Relaxed crystal structures

LiLaIr2H6 (Fm-3m), relaxed in r2SCAN:
{"group": "Fm-3m", "cell": {"a": 7.326}, "sites": [["Li", "4a", 0, 0, 0], ["La", "4b", 0.5, 0.5, 0.5], ["Ir", "8c", 0.25, 0.25, 0.25], ["H", "24d", 0, 0.25, 0.25]]}

LiScIr2H6 (Fm-3m), relaxed in r2SCAN:
{"group": "Fm-3m", "cell": {"a": 7.007}, "sites": [["Li", "4a", 0, 0, 0], ["Sc", "4b", 0.5, 0.5, 0.5], ["Ir", "8c", 0.25, 0.25, 0.25], ["H", "24d", 0, 0.25, 0.25]]}

LiHfCo2H6 (Fm-3m), relaxed in r2SCAN:
{"group": "Fm-3m", "cell": {"a": 6.519}, "sites": [["Li", "4a", 0, 0, 0], ["Hf", "4b", 0.5, 0.5, 0.5], ["Co", "8c", 0.25, 0.25, 0.25], ["H", "24d", 0, 0.25, 0.25]]}

LiTaFe2H6 (Fm-3m), relaxed in r2SCAN:
{"group": "Fm-3m", "cell": {"a": 6.523}, "sites": [["Li", "4a", 0, 0, 0], ["Ta", "4b", 0.5, 0.5, 0.5], ["Fe", "8c", 0.25, 0.25, 0.25], ["H", "24d", 0, 0.25, 0.25]]}

LiTaFe2H6 (Fm-3m), no spin, relaxed in r2SCAN:
{"group": "Fm-3m", "cell": {"a": 6.435}, "sites": [["Li", "4a", 0, 0, 0], ["Ta", "4b", 0.5, 0.5, 0.5], ["Fe", "8c", 0.25, 0.25, 0.25], ["H", "24d", 0, 0.25, 0.25]]}

LiHfOs2H6 (Fm-3m), relaxed in r2SCAN:
{"group": "Fm-3m", "cell": {"a": 6.984}, "sites": [["Li", "4a", 0, 0, 0], ["Hf", "4b", 0.5, 0.5, 0.5], ["Os", "8c", 0.25, 0.25, 0.25], ["H", "24d", 0, 0.25, 0.25]]}

LiTaCo2H6 (Fm-3m), relaxed in r2SCAN:
{"group": "Fm-3m", "cell": {"a": 6.437}, "sites": [["Li", "4a", 0, 0, 0], ["Ta", "4b", 0.5, 0.5, 0.5], ["Co", "8c", 0.25, 0.25, 0.25], ["H", "24d", 0, 0.25, 0.25]]}

LiTaCo2H6 (P4/mmm), relaxed in r2SCAN:
{"group": "P4/mmm", "cell": {"a": 3.135, "c": 6.732}, "sites": [["Ta", "1a", 0, 0, 0], ["Li", "1b", 0, 0, 0.5], ["Co", "2h", 0.5, 0.5, 0.254], ["H", "1c", 0.5, 0.5, 0], ["H", "1d", 0.5, 0.5, 0.5], ["H", "4i", 0, 0.5, 0.2545]]}

LiTaCo2H6 (Pmmm), no spin, relaxed in r2SCAN:
{"group": "Pmmm", "cell": {"a": 3.174, "b": 3.042, "c": 6.811}, "sites": [["Ta", "1a", 0, 0, 0], ["Li", "1c", 0, 0, 0.5], ["Co", "2t", 0.5, 0.5, 0.2553], ["H", "1f", 0.5, 0.5, 0], ["H", "1h", 0.5, 0.5, 0.5], ["H", "2r", 0, 0.5, 0.237], ["H", "2s", 0.5, 0, 0.2963]]}

LiTa2MoH6 (C2/m), relaxed in r2SCAN:
{"group": "C2/m", "cell": {"a": 6.215, "b": 5.987, "c": 4.432, "beta": 86.79}, "sites": [["Li", "2a", 0, 0, 0], ["Mo", "2b", 0, 0.5, 0], ["Ta", "4f", 0.25, 0.25, 0.5], ["H", "4i", 0.24, 0, 0.2186], ["H", "8j", 0.0081, 0.249, 0.2405]]}

LiTiCo2H6 (Fm-3m), relaxed in r2SCAN:
{"group": "Fm-3m", "cell": {"a": 6.393}, "sites": [["Li", "4a", 0, 0, 0], ["Ti", "4b", 0.5, 0.5, 0.5], ["Co", "8c", 0.25, 0.25, 0.25], ["H", "24d", 0, 0.25, 0.25]]}

LiNbCo2H6 (Fm-3m), relaxed in r2SCAN:
{"group": "Fm-3m", "cell": {"a": 6.47}, "sites": [["Li", "4a", 0, 0, 0], ["Nb", "4b", 0.5, 0.5, 0.5], ["Co", "8c", 0.25, 0.25, 0.25], ["H", "24d", 0, 0.25, 0.25]]}

LiNbCo2H6 (Fm-3m), no spin, relaxed in r2SCAN:
{"group": "Fm-3m", "cell": {"a": 6.457}, "sites": [["Li", "4a", 0, 0, 0], ["Nb", "4b", 0.5, 0.5, 0.5], ["Co", "8c", 0.25, 0.25, 0.25], ["H", "24d", 0, 0.25, 0.25]]}

LiHfIr2H6 (Fm-3m), relaxed in r2SCAN:
{"group": "Fm-3m", "cell": {"a": 7.02}, "sites": [["Li", "4a", 0, 0, 0], ["Hf", "4b", 0.5, 0.5, 0.5], ["Ir", "8c", 0.25, 0.25, 0.25], ["H", "24d", 0, 0.25, 0.25]]}
